Relaxed structures from a DFT study of the gas-phase oxidative addition MoI4 + NH3 → MoH(NH2)I4

They can include metastable forms and fragments. Learned potentials proposed many of the starting structures.

A free molecule (3 H, 4 I, 1 Mo and 1 N atoms, singlet), relaxed in ωB97X-D3(BJ):
9
pbc="F F F"
Mo 0.102 -0.387 -0.301
H 0.572 -1.579 0.763
I 0.333 -0.432 2.459
I 2.657 -0.658 -0.557
I -1.811 -2.117 -0.214
I -0.251 0.1 -2.84
N -0.427 1.347 0.167
H -0.482 1.742 1.098
H -0.693 1.984 -0.575

The reactants' complex (3 H, 4 I, 1 Mo and 1 N atoms, triplet), relaxed in ωB97X-D3(BJ):
9
pbc="F F F"
Mo 0.856 0.333 -0.235
I 3.188 1.234 -0.878
I -0.508 2.316 -1.15
I 1.268 0.188 2.303
I 0.965 -1.829 -1.629
N -1.2 -0.466 0.33
H -1.781 -0.577 -0.495
H -1.67 0.171 0.967
H -1.119 -1.37 0.787
